Relaxed structures: Fm-3m K2Pt(111) on R-3c Al2O3(01-12)

2 cells of K2Pt(111) on 2 of Al2O3(01-12), with [10-1] along [01-1-1]; the film is strained by +3.5% and −3.5% in the plane and +0.3% along its normal. The learned potential PET-MAD placed the film on the substrate, for up to three pairs of terminations. DFT then relaxed up to 6 Å on each side of the interface, with the rest of the substrate held and the rest of the film rigid, and the same atoms of each slab alone.

The interface (40 Al, 24 K, 60 O and 12 Pt atoms), relaxed in r2SCAN+rVV10:
136
Lattice="0 5.1145 0 -9.4981 0 0 0 0 56" pbc="T T F"
O -6.357 1.017 7.007
O -1.608 1.017 7.007
O -5.515 3.575 7.009
O -0.766 3.575 7.009
Al -4.884 0.123 7.416
Al -0.135 0.123 7.416
Al -6.988 2.68 7.416
Al -2.239 2.68 7.416
O -8.568 1.597 7.922
O -3.819 1.597 7.922
O -8.053 4.154 7.922
O -3.304 4.154 7.922
Al -7.141 0.474 8.697
Al -2.392 0.474 8.697
Al -9.48 3.032 8.698
Al -4.731 3.032 8.698
O -6.388 2.291 9.146
O -1.639 2.291 9.146
O -5.484 4.849 9.147
O -0.735 4.849 9.147
O -7.86 0.562 10.423
O -3.111 0.562 10.423
O -8.762 3.118 10.423
O -4.013 3.118 10.423
Al -7.122 2.348 10.809
Al -2.373 2.348 10.809
Al -4.75 4.905 10.81
Al -0.001 4.905 10.81
O -5.669 1.233 11.517
O -0.92 1.233 11.517
O -6.203 3.791 11.517
O -1.454 3.791 11.517
Al -7.124 0.119 12.225
Al -2.375 0.119 12.225
Al -4.749 2.676 12.225
Al 0 2.676 12.225
O -7.851 1.909 12.58
O -3.102 1.909 12.58
O -8.771 4.466 12.58
O -4.022 4.466 12.58
O -6.396 0.206 13.925
O -1.647 0.206 13.925
O -5.476 2.763 13.925
O -0.727 2.763 13.925
Al -7.124 1.996 14.28
Al -2.375 1.996 14.28
Al -4.749 4.553 14.28
Al 0 4.553 14.28
O -8.578 0.881 14.989
O -3.829 0.881 14.989
O -8.044 3.438 14.989
O -3.295 3.438 14.989
Al -4.749 2.323 15.696
Al 0 2.323 15.696
Al -7.124 4.881 15.696
Al -2.375 4.881 15.696
O -6.396 1.556 16.052
O -1.647 1.556 16.052
O -5.476 4.114 16.052
O -0.727 4.114 16.052
O -8.771 2.411 17.397
O -4.022 2.411 17.397
O -7.851 4.968 17.397
O -3.102 4.968 17.397
Al -7.124 1.643 17.752
Al -2.375 1.643 17.752
Al -4.749 4.201 17.752
Al 0 4.201 17.752
O -5.666 0.526 18.442
O -6.2 3.081 18.444
O -0.919 0.529 18.459
O -1.455 3.087 18.457
Al -7.129 4.516 19.14
Al -4.738 1.961 19.154
Al -0.003 1.974 19.178
Al -2.368 4.533 19.182
O -7.854 1.192 19.537
O -4.007 3.75 19.548
O -8.771 3.76 19.549
O -3.098 1.202 19.559
O -5.486 2.021 20.822
O -6.356 4.576 20.794
O -0.709 2.042 20.868
O -1.667 4.595 20.874
Al -7.142 1.268 21.237
Al -2.326 1.278 21.294
Al -4.693 3.834 21.262
Al -0.05 3.829 21.278
O -8.545 0.13 22.014
O -3.813 0.17 22.02
O -8.045 2.709 21.969
O -3.311 2.702 22.063
Al -7.02 4.148 22.439
Al -4.862 1.614 22.52
Al -9.492 1.662 22.72
Al -2.328 4.231 22.747
O -6.337 0.698 22.956
O -1.552 0.788 23.006
O -5.55 3.276 22.981
O -0.772 3.343 23.022
Pt -8.242 1.937 25.069
Pt -3.429 4.516 25.135
K -1.891 1.983 25.237
K -6.465 4.544 25.303
K -0.286 4.516 25.46
K -5.051 1.983 26.074
K -8.242 1.924 28.248
K -3.263 4.489 28.323
Pt -4.985 1.928 29.22
Pt -0.236 4.485 29.22
K -1.851 1.925 30.31
K -6.6 4.482 30.31
K -4.959 1.926 32.467
K -0.21 4.483 32.467
Pt -1.819 1.928 33.559
Pt -6.568 4.485 33.559
K -8.183 1.925 34.649
K -3.434 4.482 34.649
K -1.793 1.926 36.806
K -6.542 4.483 36.806
Pt -8.151 1.928 37.898
Pt -3.402 4.485 37.898
K -5.017 1.925 38.988
K -0.268 4.482 38.988
K -8.125 1.926 41.145
K -3.376 4.483 41.145
Pt -4.985 1.928 42.236
Pt -0.236 4.485 42.236
K -1.851 1.926 43.31
K -6.6 4.483 43.31
K -4.923 1.935 45.454
K -0.174 4.492 45.454
Pt -1.794 1.936 46.537
Pt -6.543 4.493 46.537
K -8.13 1.933 47.701
K -3.381 4.49 47.701

The strained slab of Fm-3m K2Pt(111) alone (24 K and 12 Pt atoms), relaxed in r2SCAN+rVV10:
36
Lattice="0 5.1145 0 -9.4981 0 0 0 0 38.4" pbc="T T F"
K -1.544 2.061 7.276
K -6.295 4.614 7.271
Pt -7.886 2.055 8.351
Pt -3.136 4.617 8.353
K -4.745 2.059 9.489
K -9.494 4.609 9.488
K -7.807 2.053 11.606
K -3.057 4.611 11.605
Pt -4.675 2.052 12.7
Pt -9.424 4.609 12.7
K -1.541 2.049 13.79
K -6.29 4.607 13.79
K -4.649 2.05 15.947
K -9.398 4.607 15.947
Pt -1.509 2.052 17.039
Pt -6.258 4.609 17.039
K -7.873 2.049 18.129
K -3.124 4.607 18.129
K -1.482 2.05 20.286
K -6.231 4.607 20.286
Pt -7.841 2.052 21.377
Pt -3.092 4.609 21.377
K -4.707 2.049 22.468
K -9.456 4.607 22.468
K -7.814 2.05 24.625
K -3.066 4.607 24.625
Pt -4.675 2.052 25.716
Pt -9.424 4.609 25.716
K -1.541 2.05 26.79
K -6.29 4.608 26.79
K -4.613 2.06 28.934
K -9.362 4.617 28.934
Pt -1.484 2.06 30.017
Pt -6.233 4.617 30.017
K -7.82 2.057 31.181
K -3.071 4.615 31.181
